Relaxed surfaces of Ba2In5As5 (Pnma)

Miller indices refer to the conventional cell with roughly a = 17.5 Å, b = 4.3 Å, c = 18.0 Å. A slab's termination, or an adsorbate's site, needn't be the most stable one. Unless it was free, the lattice is the bulk crystal's, which may come from another functional.

A (312) slab (80 As, 32 Ba and 80 In atoms), relaxed in r2SCAN+rVV10:
192
Lattice="19.9488 0 0 -5.5528 21.0802 0 0 0 28.1117" pbc="T T F"
As 8.589 1.547 7.916
As 0.582 12.004 7.927
As 4.245 2.347 8.003
In -0.681 20.509 8.148
As 16.277 12.747 8.171
In -0.419 9.553 8.438
In 2.885 20.045 8.435
In 16.742 10.112 8.521
As 3.335 8.884 8.835
As 8.62 13.717 8.823
As 13.81 17.843 8.849
In 17.644 0.789 8.86
As 16.41 3.12 8.936
Ba 4.67 5.604 8.904
In 9.836 11.406 8.885
Ba 6.673 16.303 8.874
As 11.59 7.32 8.986
As 5.615 19.518 8.988
Ba 14.217 5.514 9.097
Ba -3.474 15.974 9.099
In -4.55 19.836 9.132
As 7.349 7.314 9.205
In 6.483 12.048 9.223
In 13.138 9.329 9.282
As 4.319 13.559 9.303
Ba 9.428 4.768 9.378
As 0.326 1.269 9.457
In 14.324 1.419 9.501
In 6.425 1.968 9.475
As 12.189 2.964 9.5
In 9.449 8.735 9.545
In 2.594 11.333 9.521
As 12.461 11.835 9.529
Ba 1.554 15.064 9.468
As 9.554 17.651 9.512
In 11.658 19.179 9.543
Ba 11.647 15.124 9.59
In 10.477 0.952 9.746
In 5.742 9.348 9.664
In -1.423 12.455 9.664
Ba -0.509 4.428 9.761
In 8.057 19.782 10.031
As 1.908 18.364 10.145
In 2.904 2.213 10.223
As 15.417 8.504 10.247
As -2.34 19.04 10.223
As -0.335 7.76 10.406
In 14.946 12.634 10.437
As 6.69 4.057 11.145
As 2.408 4.72 11.196
As -1.226 14.635 11.179
In 1.248 20.825 11.208
As 14.492 15.061 11.442
In -0.993 10.176 11.475
In 8.169 13.699 11.536
In 15.97 3.05 11.663
Ba 2.6 8.068 11.912
In 4.553 14.202 11.928
In 3.247 0.068 11.967
In 19.33 0.938 11.989
Ba 4.653 18.49 12.01
As 1.509 11.273 12.14
In 11.554 11.494 12.075
As 6.695 15.866 12.073
As 11.916 20.114 12.138
As 9.326 0.665 12.216
In 12.348 3.508 12.151
As 9.666 9.595 12.178
In 15.42 10.517 12.167
As 14.493 5.174 12.295
Ba 14.729 18.2 12.289
Ba 12.295 7.582 12.419
As 5.509 9.674 12.447
Ba 7.537 7.05 12.54
Ba -0.348 17.561 12.523
As 2.403 15.698 12.631
As 18.444 3.384 12.742
As 10.215 5.055 12.686
As 10.638 13.959 12.693
In 15.365 0.535 12.844
In 4.531 4.174 12.754
Ba 17.432 6.779 12.76
In 7.616 11.224 12.754
Ba 9.755 17.366 12.828
As 7.718 19.958 12.762
In 8.434 3.076 12.905
In 0.658 13.678 12.878
In -3.295 14.571 12.948
In 4.009 11.752 13.14
In 11.8 1.039 13.375
In 1.008 4.424 13.479
As -0.12 20.633 13.499
As -2.396 9.891 13.737
In 13.074 14.782 13.698
As -4.384 21.056 13.73
As 13.292 10.441 13.811
As 4.806 6.359 14.301
In 5.024 2.019 14.414
As 0.545 6.91 14.375
As -3.019 16.825 14.381
In -2.859 12.377 14.632
As 12.665 17.248 14.613
In 6.298 15.762 14.737
In 14.089 5.048 14.972
In 1.444 2.23 15.164
In 17.44 3.122 15.234
In 9.664 13.724 15.207
In 2.733 16.265 15.267
As 4.827 17.922 15.35
Ba 2.79 20.515 15.284
As 7.46 2.841 15.419
In 10.482 5.577 15.358
Ba 0.666 10.022 15.352
As 7.883 11.745 15.426
In 13.567 12.626 15.358
As -0.346 13.416 15.37
As 15.695 1.103 15.48
Ba 10.561 9.751 15.572
Ba 12.893 20.319 15.589
As 12.589 7.127 15.665
Ba 5.803 9.218 15.692
As 3.605 11.627 15.817
Ba -2.184 19.681 15.823
In 2.678 6.284 15.945
As 8.432 7.205 15.934
As 8.772 16.136 15.895
As 11.403 0.935 16.039
In 6.544 5.307 16.037
As 16.588 5.527 15.971
In 5.75 13.293 15.961
As 0.629 17.767 15.974
In -1.232 15.862 16.123
In 14.851 16.732 16.145
Ba 7.892 19.39 16.102
In 13.545 2.598 16.184
Ba 15.498 8.733 16.2
In 2.127 13.75 16.448
In 9.929 3.102 16.576
In -0.858 6.624 16.637
As 3.606 1.74 16.67
As 19.324 2.165 16.932
As 15.69 12.081 16.915
In 11.297 17.056 16.904
As 11.408 12.743 16.967
In 3.152 4.167 17.675
As -1.516 9.04 17.706
As 2.681 8.296 17.865
In 15.193 14.587 17.888
As 14.885 18.84 17.889
As 10.637 19.517 17.967
In 4.488 18.099 18.081
In -0.428 4.346 18.447
In 12.356 7.453 18.448
Ba -1.342 12.372 18.351
In 7.621 15.849 18.366
Ba 6.45 1.676 18.522
Ba 16.544 1.737 18.643
As 5.637 4.965 18.583
In 15.503 5.467 18.591
In 8.649 8.066 18.567
As 5.909 13.837 18.612
In 11.673 14.832 18.637
In 3.774 15.382 18.61
In 0.887 18.701 18.568
As 2.991 20.23 18.599
Ba 8.67 12.032 18.734
As -2.177 15.532 18.654
As 13.778 3.241 18.809
In 4.96 7.471 18.83
In 11.615 4.753 18.888
As 10.749 9.486 18.907
Ba 1.623 0.827 19.013
Ba 3.881 11.286 19.014
In -2.854 18.045 18.979
As 6.508 9.481 19.126
As 6.931 18.363 19.124
Ba 11.425 0.497 19.238
In 8.262 5.395 19.227
Ba 13.428 11.196 19.208
As 1.688 13.681 19.176
As 9.478 3.083 19.288
As 14.763 7.917 19.277
In 0.454 16.012 19.251
As -1.265 20.037 19.262
In 1.356 6.689 19.59
In -1.432 7.247 19.673
In 9.66 17.835 19.677
As 1.821 4.054 19.941
In 13.226 17.371 19.964
As 13.853 14.454 20.109
As 17.515 4.796 20.184
As 9.509 15.253 20.195

A (100) slab (20 As, 8 Ba and 20 In atoms), relaxed in r2SCAN+rVV10:
48
Lattice="4.2967 0 0 0 18.0029 0 0 0 32.6609" pbc="T T F"
Ba 1.074 15.857 8.238
Ba 1.074 6.694 9.003
As 1.074 9.909 9.028
As 1.074 3.495 9.14
As 3.223 13.759 9.287
As 3.223 17.858 9.458
In 1.074 12.335 10.147
In 1.074 1.171 10.45
In 3.223 9.506 10.612
In 3.223 3.944 10.692
In 3.223 15.757 11.185
As 3.223 6.717 11.255
As 1.074 15.741 12.806
In 1.074 6.686 12.876
In 1.074 12.959 12.868
In 1.074 0.521 13.206
In 3.223 3.368 13.433
In 3.223 10.015 13.351
As 3.223 12.492 14.407
As 1.074 4.619 14.515
As 1.074 8.782 14.476
As 3.223 1.016 14.795
Ba 3.223 15.705 15.583
Ba 3.223 6.728 16.059
Ba 1.074 11.275 16.601
Ba 1.074 2.298 17.078
As 1.074 16.987 17.866
As 3.223 13.384 18.146
As 3.223 9.221 18.185
As 1.074 5.511 18.254
In 1.074 14.635 19.228
In 1.074 7.988 19.31
In 3.223 17.482 19.455
In 3.223 5.044 19.793
In 3.223 11.317 19.785
As 3.223 2.262 19.855
As 1.074 11.286 21.406
In 1.074 2.246 21.476
In 1.074 8.497 22.049
In 1.074 14.059 21.969
In 3.223 16.832 22.211
In 3.223 5.668 22.514
As 1.074 0.145 23.203
As 1.074 4.244 23.374
As 3.223 14.508 23.521
As 3.223 8.093 23.632
Ba 3.223 11.309 23.658
Ba 3.223 2.145 24.423

A (311) slab (80 As, 32 Ba and 80 In atoms), relaxed in r2SCAN+rVV10 with the first 106 atoms held:
192
Lattice="18.5086 0 0 -2.9924 21.5929 0 0 0 32.1711" pbc="T T F"
As 13.922 15.4 12.241
In 4.044 3.535 12.382
Ba 0.876 17.348 12.454
In 4.636 11.137 12.559
In 17.034 0.888 12.652
In 1.475 13.425 12.714
In 13.872 3.175 12.807
Ba 14.64 18.558 12.912
In 14.465 10.777 12.984
As 1.594 20.505 13.125
As 12.122 20.723 13.343
As 16.555 3.442 13.403
In 16.24 14.73 13.399
As 12.843 5.529 13.539
Ba 15.969 6.84 13.52
In 10.729 12.3 13.516
In 7.516 14.831 13.482
In 0.741 4.17 13.673
Ba 11.128 8.35 13.737
In 10.525 4.217 13.796
As 4.862 5.665 13.816
As -2.452 21.374 14.032
In 4.618 1.413 14.063
As 8.713 10.635 14.113
As 16.759 10.014 14.202
As 6.507 17.245 14.178
In 13.298 0.894 14.265
As 10.21 14.849 14.259
Ba 9.799 18.272 14.41
Ba 4.72 20.061 14.358
As 7.301 1.89 14.51
In 4.213 15.845 14.503
As 0.752 6.726 14.567
As 8.012 21.088 14.591
As 8.798 6.104 14.656
In 12.893 15.326 14.705
As -1.538 16.958 14.736
Ba 6.383 8.389 15.031
As 12.649 11.075 14.953
In 6.986 12.523 14.973
In -1.738 12.569 15.095
Ba 1.542 9.899 15.248
As 4.668 11.21 15.23
In 9.995 1.909 15.286
In 6.782 4.439 15.252
In 1.271 2.009 15.37
As 0.956 13.297 15.366
As 2.397 17.609 15.426
As 12.925 17.827 15.644
In 3.047 5.962 15.784
Ba -0.121 19.774 15.856
In 3.639 13.564 15.962
In 16.036 3.314 16.055
In 0.477 15.852 16.116
In 12.875 5.602 16.209
Ba 13.642 20.985 16.315
In 13.467 13.204 16.387
As 3.589 1.339 16.527
As 14.117 1.557 16.745
As 15.557 5.869 16.805
In 15.243 17.157 16.801
As 11.846 7.956 16.942
Ba 14.972 9.267 16.923
In 9.732 14.727 16.919
In 6.519 17.257 16.885
In -0.257 6.597 17.076
Ba 10.131 10.777 17.14
In 9.527 6.643 17.198
As 3.865 8.091 17.218
As 18.052 2.208 17.435
In 3.621 3.84 17.466
As 7.716 13.062 17.515
As 15.761 12.44 17.604
As 5.509 19.671 17.58
In 12.301 3.321 17.668
As 9.213 17.276 17.662
Ba 6.715 0.895 17.761
Ba 8.801 20.698 17.813
As 6.303 4.317 17.912
In 3.215 18.272 17.906
As 10.007 1.921 17.993
As -0.245 9.153 17.97
As 7.8 8.531 18.059
In 11.896 17.753 18.108
As -2.536 19.385 18.139
Ba 5.386 10.816 18.434
As 11.651 13.502 18.355
In 5.989 14.949 18.376
In 15.773 14.996 18.498
As 3.67 13.637 18.632
In 8.998 4.336 18.689
In 5.785 6.866 18.655
Ba 0.545 12.326 18.651
In 0.273 4.436 18.772
As -0.041 15.724 18.768
As 1.4 20.036 18.828
As 11.927 20.254 19.046
In 2.049 8.389 19.187
Ba 1.874 0.608 19.259
In 2.641 15.991 19.365
In 15.039 5.741 19.457
In -0.52 18.279 19.519
In 11.877 8.029 19.612
Ba 15.637 1.819 19.718
In 12.47 15.631 19.789
As 2.592 3.766 19.93
In 13.892 10.395 8.451
As 14.885 12.89 8.79
Ba 15.631 16.022 9.588
In 15.834 8.737 9.722
As 13.08 18.198 9.74
In 14.953 19.956 9.653
In 14.791 0.778 9.949
As 17.546 0.971 9.945
As 13.846 3.216 10.058
In 11.655 9.778 10.168
Ba 17.103 4.23 10.274
Ba 11.948 5.818 10.428
As 5.733 3.036 10.458
In 16.816 12.19 10.461
As -1.404 18.808 10.504
As 9.714 8.064 10.627
In 8.461 12.304 10.709
As 7.538 14.769 10.726
In 1.641 1.667 10.813
As -0.685 7.436 10.8
In 11.277 19.771 10.839
As 11.196 12.36 10.882
In 11.621 1.79 10.985
Ba 10.842 15.776 10.958
Ba 5.959 17.663 10.976
As 1.729 4.261 11.182
As 9.044 18.526 11.207
As 5.243 20.812 11.179
As 9.73 3.585 11.285
In 13.808 12.925 11.259
As -0.569 14.467 11.33
Ba 7.31 5.83 11.504
As 13.75 8.623 11.529
In 5.263 13.629 11.532
In 7.949 9.709 11.614
In 7.658 1.79 11.753
Ba 2.534 7.481 11.756
As 5.548 8.766 11.784
In -0.501 9.96 11.804
As 1.983 10.923 11.91
In 7.768 20.797 11.872
As 3.353 15.323 11.978
In -0.665 20.839 11.987
As 13.161 3.843 20.193
In 14.186 19.92 20.185
As 14.53 8.243 20.261
In 5.753 19.962 20.299
In 17.014 9.206 20.367
As 10.965 10.4 20.388
Ba 13.98 11.685 20.415
In 8.856 17.376 20.418
In 11.251 5.537 20.639
In 8.565 9.457 20.557
As 2.763 10.544 20.642
Ba 9.204 13.336 20.667
As 17.082 4.699 20.841
In 2.706 6.241 20.913
As 6.784 15.581 20.887
As 7.469 0.64 20.964
As 14.785 14.905 20.99
As 8.279 19.947 20.992
Ba 10.555 1.503 21.195
Ba 5.672 3.39 21.213
In 4.893 17.376 21.186
As 5.318 6.806 21.289
In 2.244 20.988 21.332
As 8.976 4.397 21.445
As -1.31 11.73 21.371
In 14.873 17.499 21.358
In 8.052 6.863 21.462
As 6.799 11.102 21.544
As 17.917 0.358 21.667
In -0.303 6.976 21.71
Ba 4.566 13.348 21.743
As 10.781 16.13 21.713
Ba -0.589 14.936 21.897
In 4.859 9.388 22.003
As 2.668 15.95 22.113
As -1.033 18.195 22.226
In 1.723 18.388 22.222
As 3.434 0.968 22.431
In 0.679 10.429 22.449
In -1.432 20.803 22.518
Ba 0.883 3.144 22.583
As 1.629 6.276 23.381
In 2.622 8.771 23.72

A (312) slab (80 As, 32 Ba and 80 In atoms), relaxed in r2SCAN+rVV10:
192
Lattice="19.9488 0 0 -5.5528 21.0802 0 0 0 29.9049" pbc="T T F"
As -0.575 16.6 8.042
In 15.706 10.122 8.4
In 6.182 0.157 8.619
As 8.378 1.778 8.868
As 16.319 12.692 8.931
As 4.478 2.392 8.967
In -0.341 18.662 9.461
As 3.346 8.857 9.74
In 13.338 9.238 9.747
As 8.595 13.685 9.682
Ba -3.259 15.963 9.667
Ba 6.77 16.403 9.673
As 13.839 17.797 9.726
In 17.611 0.734 9.814
Ba 4.726 5.607 9.847
As 11.606 7.277 9.829
In 9.826 11.376 9.757
As 5.671 19.4 9.841
As 16.359 3.042 9.911
In 17.597 8.615 9.913
Ba 14.112 5.361 9.957
In 6.447 12.076 10.047
In -4.55 19.8 9.989
As 4.183 13.52 10.133
As 7.36 7.343 10.155
Ba 1.431 15.502 10.178
As 0.32 1.235 10.347
As 12.069 2.814 10.347
Ba 9.441 4.774 10.265
In 10.272 0.718 10.417
In 14.239 1.313 10.414
As 12.457 11.702 10.442
In 11.689 19.114 10.423
In 9.526 8.702 10.472
Ba 11.684 15.068 10.458
As 9.597 17.599 10.485
In 5.782 9.37 10.603
In 6.492 2.238 10.71
Ba -0.574 4.34 10.72
In 2.967 11.209 10.695
In -1.997 12.147 10.912
In 7.992 19.686 11.005
In 2.918 2.137 11.067
In 14.871 12.592 11.201
As 1.732 18.568 11.205
As -2.434 18.957 11.266
As -0.457 7.554 11.365
As 15.303 8.319 11.418
As -1.276 14.518 11.989
As 2.406 4.648 12.071
As 14.543 15.021 12.226
As 6.682 4.264 12.261
In 1.359 20.923 12.256
In -0.812 10.017 12.387
In 8.14 13.669 12.403
In 15.96 2.944 12.623
Ba 2.574 7.921 12.838
In 4.493 14.231 12.753
Ba 4.623 18.532 12.814
In 3.292 0.061 12.865
In 19.349 0.921 12.902
As 6.658 15.841 12.9
In 12.28 3.417 12.978
In 15.521 10.489 13.013
As 1.54 11.283 12.997
In 11.581 11.475 12.961
As 11.951 20.066 13.039
As 9.379 0.716 13.091
As 9.682 9.592 13.085
Ba 14.765 18.131 13.126
As 14.448 5.051 13.172
Ba 12.399 7.624 13.153
As 5.455 9.671 13.385
As 2.388 15.743 13.449
Ba 7.553 7.131 13.528
As 10.617 13.935 13.548
Ba -0.387 17.553 13.532
As 10.254 5.088 13.578
As 18.414 3.341 13.71
In 4.459 4.171 13.747
Ba 17.327 6.749 13.707
In 7.603 11.2 13.665
In 0.616 13.72 13.657
In 15.384 0.431 13.81
In -3.294 14.579 13.812
Ba 9.756 17.324 13.755
As 7.723 19.891 13.755
In 8.494 3.117 13.871
In 4.076 11.824 14.108
In 11.838 0.996 14.317
In 0.976 4.401 14.385
In 13.096 14.754 14.453
As -0.135 20.706 14.456
As -2.322 9.909 14.639
As -4.334 21.058 14.601
As 13.379 10.441 14.657
As 4.719 6.359 15.248
As 0.471 6.891 15.266
As -3.07 16.822 15.304
As 12.68 17.174 15.449
In 5.002 2.046 15.452
In -2.827 12.399 15.52
In 6.26 15.805 15.588
In 14.022 4.976 15.797
In 9.604 13.684 16.034
In 1.443 2.222 16.093
In 2.713 16.369 16.095
As 4.822 17.99 16.15
Ba 2.789 20.557 16.15
In 17.482 3.08 16.247
In 10.495 5.6 16.24
Ba 0.77 10.051 16.198
In 13.639 12.629 16.158
As -0.316 13.46 16.195
As 7.843 11.713 16.327
As 7.481 2.866 16.357
Ba 10.545 9.669 16.377
Ba 12.932 20.327 16.373
As 15.71 1.058 16.456
As 12.643 7.129 16.52
As 3.649 11.75 16.733
As 8.416 7.209 16.82
Ba 5.699 9.176 16.752
As 8.719 16.084 16.814
Ba -2.22 19.75 16.779
In 6.517 5.326 16.943
As 16.557 5.517 16.908
In 2.577 6.312 16.892
In 5.818 13.384 16.927
As 0.594 17.814 16.865
As 11.439 0.96 17.005
In -1.251 15.88 17.003
In 14.806 16.74 17.04
Ba 15.524 8.88 17.067
Ba 7.922 19.349 17.091
In 13.604 2.569 17.152
In 2.138 13.857 17.282
In 9.957 3.131 17.502
In -1.039 6.783 17.517
As 11.416 12.536 17.644
In 11.186 16.957 17.648
As 3.555 1.78 17.679
As 15.692 12.152 17.834
As -0.575 2.283 17.916
As 2.795 8.481 18.487
As -1.394 9.246 18.54
As -4.97 18.924 18.639
In 3.227 4.209 18.704
As 10.813 19.313 18.7
In 15.179 14.664 18.838
In 4.553 18.195 18.9
In 0.146 4.654 18.993
In 15.131 5.592 19.21
Ba -1.277 12.461 19.185
In 11.606 14.563 19.195
In 12.316 7.43 19.302
Ba 6.413 1.733 19.447
In 8.572 8.098 19.433
As 2.948 20.282 19.42
As 5.641 5.099 19.463
In 3.859 15.488 19.491
In 7.826 16.082 19.488
In 0.856 18.767 19.482
Ba 8.657 12.027 19.639
As 6.029 13.986 19.558
As -2.171 15.565 19.558
Ba 16.667 1.299 19.727
As 13.915 3.28 19.772
As 10.738 9.458 19.75
In 11.65 4.725 19.857
Ba 3.986 11.439 19.948
In -2.854 18.081 19.916
In 0.501 8.185 19.992
As 1.739 13.759 19.994
In 8.272 5.425 20.148
As 6.492 9.524 20.076
Ba 13.372 11.193 20.058
In 0.487 16.066 20.091
As 6.874 18.481 20.064
Ba 11.327 0.398 20.232
Ba 1.408 0.838 20.238
As 9.502 3.115 20.222
In 4.76 7.563 20.157
As 14.752 7.943 20.165
As -1.294 20.084 20.179
In 12.886 19.219 20.444
As 13.62 14.408 20.937
As 1.778 4.108 20.974
As 9.72 15.023 21.037
In 11.916 16.643 21.285
In 2.392 6.678 21.505
As 18.673 0.2 21.863

A (313) slab (80 As, 32 Ba and 80 In atoms), relaxed in r2SCAN+rVV10 with the first 114 atoms held:
192
Lattice="21.7993 0 0 7.6221 20.7886 0 0 0 31.7209" pbc="T T F"
Ba 12.668 17.845 12.167
Ba 5.427 2.115 12.334
In 7.103 15.619 12.323
In 4.315 9.19 12.403
As 21.937 10.051 12.439
In 8.562 18.914 12.384
In 3.266 5.706 12.579
As 20.662 1.786 12.74
Ba 17.216 1.64 12.813
Ba 17.287 7.024 12.906
As 13.84 6.878 12.98
In 9.438 2.957 13.141
In 11.764 10.538 13.336
As 20.188 19.401 13.28
In 16.01 20.262 13.317
Ba 7.277 6.549 13.385
In 13.222 13.833 13.396
In 11.244 6.515 13.649
Ba 7.658 11.607 13.552
In 21.393 7.746 13.724
As 9.767 8.766 13.698
As 26.01 11.616 13.716
As 10.692 12.974 13.835
As 14.181 2.567 13.856
In 20.311 4.313 13.901
As 2.832 3.44 13.978
As 16.418 10.125 13.961
Ba 19.447 11.43 14.203
As 17.542 14.203 14.192
In 24.149 15.17 14.191
In 25.64 18.492 14.295
As 13.537 20.309 14.326
As 4.248 7.411 14.394
In 13.945 9.228 14.425
In 23.414 11.218 14.364
In 16.17 16.501 14.356
In 15.436 12.55 14.529
As 22.042 13.516 14.529
Ba 20.137 16.289 14.517
As 7.331 3.491 14.742
In 11.651 2.617 14.819
As 23.167 17.594 14.759
As 17.781 4.363 14.865
As 7.092 14.745 14.886
As 13.574 16.103 15.005
As 8.018 18.953 15.023
In 18.191 19.974 14.997
In 20.718 0.416 15.071
Ba 10.127 16.112 15.168
Ba 2.886 0.382 15.335
In 26.362 13.886 15.324
In 23.574 7.457 15.403
As 19.397 8.318 15.44
In 27.82 17.181 15.385
In 22.524 3.974 15.579
As 18.122 0.053 15.74
Ba 22.297 20.696 15.814
Ba 14.746 5.291 15.907
As 11.3 5.145 15.981
In 6.897 1.224 16.142
In 9.223 8.806 16.336
As 17.647 17.668 16.281
In 13.47 18.529 16.318
Ba 4.736 4.816 16.386
In 10.682 12.1 16.397
In 8.704 4.782 16.649
Ba 5.117 9.875 16.553
In 18.853 6.013 16.724
As 7.227 7.033 16.698
As 23.47 9.884 16.716
As 8.152 11.241 16.835
As 11.64 0.835 16.856
In 17.77 2.581 16.902
As 22.09 1.707 16.979
As 13.877 8.393 16.962
Ba 16.906 9.697 17.204
As 15.002 12.47 17.192
In 21.608 13.437 17.192
In 23.099 16.759 17.296
As 10.997 18.576 17.327
As 23.506 5.678 17.395
In 11.404 7.495 17.426
In 20.874 9.486 17.365
In 13.629 14.768 17.357
In 12.895 10.817 17.53
As 19.501 11.784 17.529
Ba 17.597 14.557 17.518
As 4.791 1.758 17.742
In 9.111 0.885 17.819
As 20.626 15.861 17.76
As 15.24 2.631 17.865
As 26.351 13.013 17.886
As 11.033 14.37 18.005
As 27.276 17.221 18.023
In 15.65 18.241 17.997
In 25.799 19.472 18.072
Ba 7.587 14.379 18.169
In 23.821 12.154 18.325
Ba 7.967 19.438 18.336
In 21.033 5.725 18.404
As 16.856 6.586 18.441
In 25.279 15.448 18.385
In 19.983 2.241 18.58
As 23.203 19.109 18.741
Ba 19.757 18.963 18.815
Ba 12.206 3.558 18.908
As 8.759 3.412 18.981
In 11.979 20.28 19.142
In 6.683 7.073 19.337
As 15.106 15.936 19.282
In 10.929 16.797 19.318
Ba 2.195 3.083 19.387
In 8.141 10.367 19.398
Ba 24.376 8.142 19.554
In 3.743 9.122 8.493
As 22.966 8.003 8.86
As 24.723 11.658 9.331
In 5.479 7.382 10.035
As 16.545 8.414 9.971
Ba 19.91 8.863 9.961
In 10.757 0.034 10.536
Ba 9.864 8.096 10.593
As 12.263 10.386 10.615
Ba 10.102 13.743 10.705
In 23.826 9.644 10.801
In 14.277 12.141 10.797
As 6.959 13.417 10.835
As 13.269 14.67 10.799
As 5.283 5.034 10.948
In 22.889 6.397 10.931
As 19.053 11.807 10.852
In 14.156 8.508 10.961
In 15.803 15.326 10.999
Ba 22.04 13.154 11.063
As 20.156 15.917 11.075
In 26.219 12.881 11.214
As 8.501 1.206 11.341
As 6.849 9.167 11.344
In 16.712 10.717 11.258
In 18.705 18.089 11.368
In 18.273 14.172 11.535
As 24.584 15.124 11.489
Ba 22.645 17.782 11.534
As 25.443 19.396 11.639
In 26.496 16.874 11.698
In 27.956 20.09 11.678
As 9.931 5.185 11.791
As 20.357 6.107 11.853
As 9.607 16.589 11.94
As 10.528 20.649 11.861
As 16.093 17.812 12.035
In 12.781 1.169 12.177
In 1.462 1.878 12.356
In 6.16 3.32 19.365
In 16.641 4.029 19.544
As 20.95 8.175 19.686
As 5.637 9.397 19.781
As 19.49 0.013 19.93
As 4.716 5.337 19.86
As 16.686 19.88 19.868
In 9.087 5.896 20.043
In 10.547 9.112 20.023
As 11.6 6.591 20.082
Ba 14.398 8.205 20.187
As 12.459 10.862 20.231
In 18.77 11.815 20.186
As 20.92 3.992 20.38
In 18.338 7.898 20.353
As 8.395 16.82 20.377
In 10.825 13.105 20.506
In 20.331 15.27 20.463
As 16.888 10.069 20.646
In 21.241 10.661 20.722
Ba 15.004 12.833 20.658
As 2.339 0.164 20.773
In 22.888 17.479 20.76
In 14.155 19.59 20.79
As 23.775 11.317 20.922
As 8.285 12.569 20.886
In 22.767 13.846 20.924
As 17.99 14.18 20.869
In 13.217 16.342 20.92
Ba 5.142 12.244 21.015
As 24.78 15.601 21.106
Ba 27.18 17.891 21.128
In 18.665 5.164 21.184
As 20.499 17.573 21.75
In 9.765 18.605 21.686
Ba 17.134 17.123 21.76
As 12.32 14.329 22.39
As 14.077 17.984 22.861
In 11.501 16.864 23.228
